Relaxed crystal structures

K2Cu4S3 (C2/m), relaxed in r2SCAN:
{"group": "C2/m", "cell": {"a": 16.911, "b": 3.874, "c": 10.855, "beta": 108.19}, "sites": [["K", "4i", 0.1702, 0, 0.3434], ["K", "4i", 0.3091, 0, 0.1576], ["Cu", "4i", 0.0811, 0, 0.0025], ["Cu", "4i", 0.0772, 0, 0.5869], ["Cu", "4i", 0.4828, 0, 0.8722], ["Cu", "4i", 0.4896, 0, 0.6323], ["S", "4i", 0.0292, 0, 0.7741], ["S", "4i", 0.3543, 0, 0.899], ["S", "4i", 0.3711, 0, 0.4602]]}
